Relaxed structures: C2/c Nb2O5(100) on R-3c AlF3(0001)

3 cells of Nb2O5(100) on 4 of AlF3(0001), with [010] along [11-20]; the film is strained by −0.1% and −1.5% in the plane and +0.6% along its normal. The learned potential PET-MAD placed the film on the substrate, for up to three pairs of terminations. DFT then relaxed up to 6 Å on each side of the interface, with the rest of the substrate held and the rest of the film rigid, and the same atoms of each slab alone.

The strained slab of C2/c Nb2O5(100) alone (36 Nb and 90 O atoms), relaxed in r2SCAN+rVV10:
126
Lattice="-2.3976 4.1527 0 -14.3854 -8.3054 0 0 0 30.72" pbc="T T F"
O -13.587 -2.628 6.55
O -8.792 0.141 6.55
O -3.997 2.91 6.549
O -15.848 -4.245 6.553
O -11.052 -1.478 6.553
O -6.258 1.292 6.553
O -14.397 -6.204 7.428
Nb -10.402 -5.259 7.374
O -12.157 -4.544 7.429
Nb -14.13 -4.335 7.377
O -9.602 -3.436 7.428
Nb -5.607 -2.49 7.374
O -7.361 -1.775 7.428
Nb -9.335 -1.567 7.377
O -4.807 -0.667 7.428
Nb -0.812 0.278 7.374
O -2.566 0.994 7.429
Nb -4.54 1.202 7.377
O -10.188 -5.84 9.162
O -14.527 -3.859 9.164
O -5.393 -3.071 9.162
O -9.732 -1.09 9.164
O -0.598 -0.302 9.162
O -4.937 1.678 9.164
O -15.343 -6.254 10.492
O -12.668 -5.35 10.491
O -10.548 -3.485 10.492
O -7.873 -2.581 10.491
O -5.753 -0.717 10.492
O -3.078 0.187 10.491
Nb -10.909 -5.451 10.886
Nb -14.548 -4.682 10.886
Nb -6.114 -2.682 10.886
Nb -9.752 -1.913 10.886
Nb -1.319 0.086 10.886
Nb -4.957 0.855 10.886
O -16.084 -3.829 11.717
O -13.338 -3.051 11.72
O -11.289 -1.06 11.717
O -8.543 -0.282 11.72
O -6.494 1.708 11.717
O -3.748 2.486 11.72
O -13.982 -5.377 12.808
O -11.231 -4.61 12.807
O -9.187 -2.608 12.808
O -6.436 -1.842 12.807
O -4.392 0.16 12.808
O -1.641 0.927 12.807
Nb -13.996 -7.14 13.633
Nb -9.201 -4.372 13.633
Nb -12.761 -3.753 13.639
Nb -4.406 -1.603 13.633
Nb -7.966 -0.984 13.639
Nb -3.171 1.784 13.639
O -14.64 -3.054 14.025
O -11.945 -2.186 14.02
O -9.845 -0.286 14.025
O -7.15 0.582 14.02
O -5.05 2.483 14.025
O -2.355 3.351 14.02
O -14.725 -6.78 15.366
O -12.822 -4.56 15.366
O -9.93 -4.011 15.366
O -8.027 -1.791 15.366
O -5.135 -1.243 15.366
O -3.232 0.977 15.366
O -15.315 -4.14 16.703
O -13.215 -2.232 16.71
O -10.52 -1.372 16.703
O -8.42 0.536 16.71
O -5.724 1.397 16.703
O -3.624 3.305 16.71
Nb -14.794 -7.59 17.092
Nb -9.999 -4.821 17.092
Nb -13.563 -4.2 17.095
Nb -5.204 -2.053 17.092
Nb -8.768 -1.431 17.095
Nb -3.973 1.337 17.095
O -13.572 -5.96 17.922
O -11.526 -3.955 17.919
O -8.777 -3.192 17.922
O -6.731 -1.186 17.919
O -3.982 -0.423 17.922
O -1.935 1.582 17.919
O -16.615 -4.128 19.011
O -13.864 -3.362 19.011
O -11.82 -1.36 19.011
O -9.069 -0.593 19.011
O -7.025 1.409 19.011
O -4.274 2.175 19.011
Nb -12.995 -6.644 19.834
Nb -8.199 -3.876 19.834
Nb -11.833 -3.117 19.831
Nb -3.404 -1.108 19.834
Nb -7.038 -0.348 19.831
Nb -2.243 2.42 19.831
O -14.878 -5.978 20.24
O -12.195 -5.084 20.236
O -10.083 -3.21 20.24
O -7.4 -2.316 20.236
O -5.288 -0.441 20.24
O -2.604 0.453 20.236
O -13.033 -7.461 21.568
O -8.238 -4.692 21.568
O -12.561 -2.742 21.565
O -3.443 -1.924 21.568
O -7.766 0.027 21.565
O -2.97 2.795 21.565
O -15.295 -6.687 23.339
O -13.032 -5.076 23.342
O -10.5 -3.918 23.339
O -8.237 -2.307 23.342
O -5.705 -1.15 23.339
O -3.442 0.461 23.342
Nb -13.418 -7.012 23.355
Nb -8.623 -4.244 23.355
Nb -12.365 -3.301 23.352
Nb -3.828 -1.475 23.355
Nb -7.57 -0.532 23.352
Nb -2.775 2.236 23.352
O -16.247 -4.502 24.186
O -14.01 -2.837 24.18
O -11.452 -1.733 24.186
O -9.214 -0.068 24.18
O -6.657 1.035 24.186
O -4.419 2.7 24.18
